Relaxed surfaces of Hf2CN (Fd-3m)

Miller indices refer to the conventional cell with roughly a = 9.2 Å. A slab's termination, or an adsorbate's site, needn't be the most stable one. Unless it was free, the lattice is the bulk crystal's, which may come from another functional.

A (511) slab (24 C, 48 Hf and 24 N atoms), relaxed in r2SCAN with the first 40 atoms held:
96
Lattice="6.4859 0 0 -3.2429 16.8507 0 0 0 26.9224" pbc="T T F"
Hf -0.018 0.621 11.484
Hf 3.26 0.621 11.484
Hf -1.621 9.063 11.488
Hf 1.621 9.07 11.465
N 1.621 2.184 11.913
C 4.864 2.184 11.913
C 0 10.61 11.913
C 3.243 10.61 11.913
Hf -0.018 3.748 12.342
Hf 3.26 3.748 12.342
Hf 1.621 12.156 12.338
Hf -1.621 12.15 12.362
N 1.621 5.305 12.796
C 4.864 5.305 12.796
N 0 13.73 12.796
N 3.243 13.73 12.796
Hf -0.018 6.862 13.249
Hf 3.26 6.862 13.249
Hf 1.621 15.311 13.23
Hf -1.621 15.304 13.254
C 0 0 13.678
C 3.243 0 13.678
C -1.621 8.425 13.678
N 1.621 8.425 13.678
Hf 1.621 1.54 14.127
Hf 4.864 1.547 14.103
Hf -0.018 9.989 14.108
Hf 3.26 9.989 14.108
N 0 3.121 14.561
N 3.243 3.121 14.561
C -1.621 11.546 14.561
N 1.621 11.546 14.561
Hf 1.621 4.694 15.019
Hf 4.864 4.701 14.995
Hf -0.018 13.103 15.014
Hf 3.26 13.103 15.014
C 0 6.241 15.444
C 3.243 6.241 15.444
C -1.621 14.666 15.444
N 1.621 14.666 15.444
N 4.864 3.823 7.648
Hf -0.09 5.086 8.074
Hf 3.333 5.086 8.074
C 1.621 6.647 8.344
N 4.864 6.593 8.477
Hf 0.026 8.143 8.944
Hf 3.217 8.143 8.944
C 1.621 9.704 9.249
N -1.621 9.693 9.255
Hf 4.864 2.668 9.52
N 0.026 1.439 9.559
N 3.216 1.439 9.559
Hf 1.621 2.653 9.716
Hf 0.006 11.218 9.804
Hf 3.237 11.218 9.804
C 0 4.445 10.148
C 3.243 4.445 10.148
C 1.621 12.815 10.139
N -1.621 12.807 10.174
Hf 1.621 5.9 10.613
Hf 4.864 5.91 10.657
Hf 0.015 14.327 10.708
Hf 3.228 14.327 10.708
N 0.008 7.522 10.992
N 3.235 7.522 10.992
N -1.621 15.805 11.113
C 1.621 15.826 11.078
Hf 4.864 7.875 15.83
Hf -0.027 16.227 15.848
Hf 3.27 16.227 15.848
Hf 1.621 7.824 16.099
C 1.621 0.906 16.314
N 4.864 0.891 16.328
N -0.004 9.422 16.278
N 3.247 9.422 16.278
Hf 0.027 2.486 16.728
Hf 3.216 2.486 16.728
Hf -1.621 10.972 16.677
Hf 1.621 10.994 16.662
C 1.621 4.031 17.213
N 4.864 3.951 17.207
C 0.015 12.477 17.229
C 3.228 12.477 17.229
Hf 1.621 14.064 17.531
Hf 0.06 5.612 17.649
Hf 3.183 5.612 17.649
Hf -1.621 14.056 17.553
C 1.621 6.939 18.01
N 0.016 15.573 18.079
N 3.227 15.573 18.079
Hf 1.621 0.274 18.396
Hf 4.864 0.287 18.383
C -0.004 1.819 18.974
C 3.247 1.819 18.974
Hf 4.864 3.306 19.231
Hf 1.621 3.265 19.303
